Relaxed structures from a DFT study of Cl2 adsorbed on bare GaN(10-10)

They can include metastable forms and reference structures, such as a clean host or a free molecule. Learned potentials proposed many of the starting structures, and made any amorphous part.

A slab (Cl2Ga48N48), relaxed in r2SCAN+rVV10 with the first 48 atoms held:
98
Lattice="10.8451 0 0 -4.9375 9.0948 0 0 0 26" pbc="T T F"
N 8.517 0.959 5
N 0.464 2.475 5
N 3.256 3.991 5
N 6.048 5.507 5
N -2.005 7.022 5
N 0.787 8.538 5
Ga 1.319 0.9 5.248
Ga 4.111 2.416 5.248
Ga 6.903 3.932 5.249
Ga -1.15 5.448 5.248
Ga 1.642 6.963 5.248
Ga 4.434 8.479 5.248
Ga 6.825 0.746 5.797
Ga -1.228 2.262 5.797
Ga 1.564 3.777 5.797
Ga 4.356 5.293 5.797
Ga -3.697 6.809 5.797
Ga -0.904 8.325 5.797
N 3.105 0.939 5.881
N 5.897 2.455 5.882
N -2.155 3.97 5.882
N 0.637 5.486 5.881
N 3.429 7.002 5.881
N -4.624 8.518 5.881
N 7.118 0.207 7.729
N -0.935 1.723 7.729
N 1.857 3.238 7.729
N 4.649 4.754 7.729
N -3.404 6.27 7.729
N -0.612 7.786 7.729
Ga -0.011 0.02 7.779
Ga 2.781 1.536 7.779
Ga 5.574 3.052 7.779
Ga -2.48 4.567 7.779
Ga 0.313 6.083 7.779
Ga 3.105 7.599 7.779
N 1.699 0.199 8.649
Ga 8.215 1.515 8.622
N 4.491 1.715 8.649
Ga 0.163 3.03 8.622
N 7.283 3.232 8.65
Ga 2.955 4.546 8.622
N -0.769 4.747 8.649
Ga 5.747 6.062 8.622
N 2.023 6.262 8.649
Ga -2.306 7.577 8.622
N 4.815 7.778 8.649
Ga 0.486 9.093 8.622
Ga 1.4 0.751 10.506
N 8.509 0.952 10.476
Ga 4.197 2.273 10.504
N 0.464 2.475 10.483
Ga 6.977 3.794 10.508
N 3.267 3.994 10.476
Ga -1.078 5.316 10.499
N 6.06 5.51 10.483
Ga 1.718 6.826 10.507
N -2.003 7.019 10.474
Ga 4.508 8.329 10.504
N 0.778 8.53 10.483
Ga 9.593 2.283 11.335
Ga 1.56 3.81 11.335
Ga 6.798 0.769 11.352
N 3.101 0.965 11.374
N 5.892 2.482 11.404
N -2.156 4.001 11.418
Ga 4.352 5.328 11.353
N 0.611 5.504 11.418
Ga -3.695 6.85 11.381
N 3.409 7.021 11.404
Ga -0.939 8.346 11.381
N 6.202 8.536 11.374
N 9.894 1.65 13.21
N 1.927 3.213 13.21
N -3.375 6.275 13.248
N -0.632 7.764 13.248
N 7.127 0.17 13.251
Ga 2.827 1.466 13.298
Ga 5.586 3.011 13.341
Ga 8.29 4.545 13.293
N 4.675 4.726 13.251
Ga 0.373 6.134 13.293
Ga 3.132 7.566 13.341
Ga 5.931 9.039 13.298
Ga 0.207 2.948 13.841
Ga 5.336 0.117 13.897
Ga 8.125 1.643 13.881
Ga 2.896 4.691 13.882
Ga 5.695 6.2 13.897
N -0.717 4.65 13.998
N 1.677 0.241 14.076
N 4.5 1.704 14.126
N 7.287 3.226 14.147
N 2.025 6.257 14.147
N 4.819 7.765 14.126
Ga -2.374 7.703 14.203
Cl -0.487 4.228 15.744
Cl -2 7.015 16.244

A slab (Cl2Ga48N48), relaxed in r2SCAN+rVV10 with the first 48 atoms held:
98
Lattice="10.8451 0 0 -4.9375 9.0948 0 0 0 26" pbc="T T F"
N 8.517 0.959 5
N 0.464 2.475 5
N 3.256 3.991 5
N 6.048 5.507 5
N -2.005 7.022 5
N 0.787 8.538 5
Ga 1.319 0.9 5.248
Ga 4.111 2.416 5.248
Ga 6.903 3.932 5.249
Ga -1.15 5.448 5.248
Ga 1.642 6.963 5.248
Ga 4.434 8.479 5.248
Ga 6.825 0.746 5.797
Ga -1.228 2.262 5.797
Ga 1.564 3.777 5.797
Ga 4.356 5.293 5.797
Ga -3.697 6.809 5.797
Ga -0.904 8.325 5.797
N 3.105 0.939 5.881
N 5.897 2.455 5.882
N -2.155 3.97 5.882
N 0.637 5.486 5.881
N 3.429 7.002 5.881
N -4.624 8.518 5.881
N 7.118 0.207 7.729
N -0.935 1.723 7.729
N 1.857 3.238 7.729
N 4.649 4.754 7.729
N -3.404 6.27 7.729
N -0.612 7.786 7.729
Ga -0.011 0.02 7.779
Ga 2.781 1.536 7.779
Ga 5.574 3.052 7.779
Ga -2.48 4.567 7.779
Ga 0.313 6.083 7.779
Ga 3.105 7.599 7.779
N 1.699 0.199 8.649
Ga 8.215 1.515 8.622
N 4.491 1.715 8.649
Ga 0.163 3.03 8.622
N 7.283 3.232 8.65
Ga 2.955 4.546 8.622
N -0.769 4.747 8.649
Ga 5.747 6.062 8.622
N 2.023 6.262 8.649
Ga -2.306 7.577 8.622
N 4.815 7.778 8.649
Ga 0.486 9.093 8.622
Ga 1.394 0.763 10.51
N 8.519 0.955 10.473
Ga 4.184 2.269 10.499
N 0.455 2.474 10.487
Ga 6.975 3.799 10.489
N 3.257 3.987 10.48
Ga -1.067 5.306 10.499
N 6.047 5.509 10.479
Ga 1.716 6.825 10.51
N -2.003 7.019 10.481
Ga 4.511 8.337 10.508
N 0.793 8.545 10.487
Ga 4.331 5.342 11.347
Ga -3.723 6.857 11.347
Ga 6.838 0.766 11.383
N 3.094 0.966 11.401
Ga 9.593 2.262 11.383
N 5.902 2.475 11.385
Ga 1.543 3.807 11.352
N 8.67 3.978 11.385
N 0.62 5.511 11.402
N 3.407 7.037 11.401
Ga -0.917 8.358 11.352
N -4.641 8.555 11.401
Ga 5.51 2.993 13.227
Ga -2.396 4.588 13.228
N 4.656 4.717 13.218
N -3.376 6.244 13.219
N 7.152 0.223 13.263
Ga 2.795 1.5 13.339
N 9.878 1.703 13.263
N 1.869 3.21 13.252
Ga 0.334 6.052 13.339
Ga 3.13 7.579 13.348
N -0.594 7.76 13.252
Ga 5.899 9.083 13.348
Ga 5.369 0.131 13.891
Ga 0.081 3.147 13.891
Ga 2.875 4.692 13.877
Ga 5.699 6.15 13.928
Ga -2.385 7.724 13.877
N 1.694 0.2 14.124
N 4.499 1.707 14.124
N 7.26 3.273 14.088
N -0.767 4.736 14.124
N 2.025 6.267 14.124
N 4.84 7.732 14.098
Ga 8.214 1.517 14.239
Cl 6.835 4.053 15.625
Cl 8.448 1.088 16.334
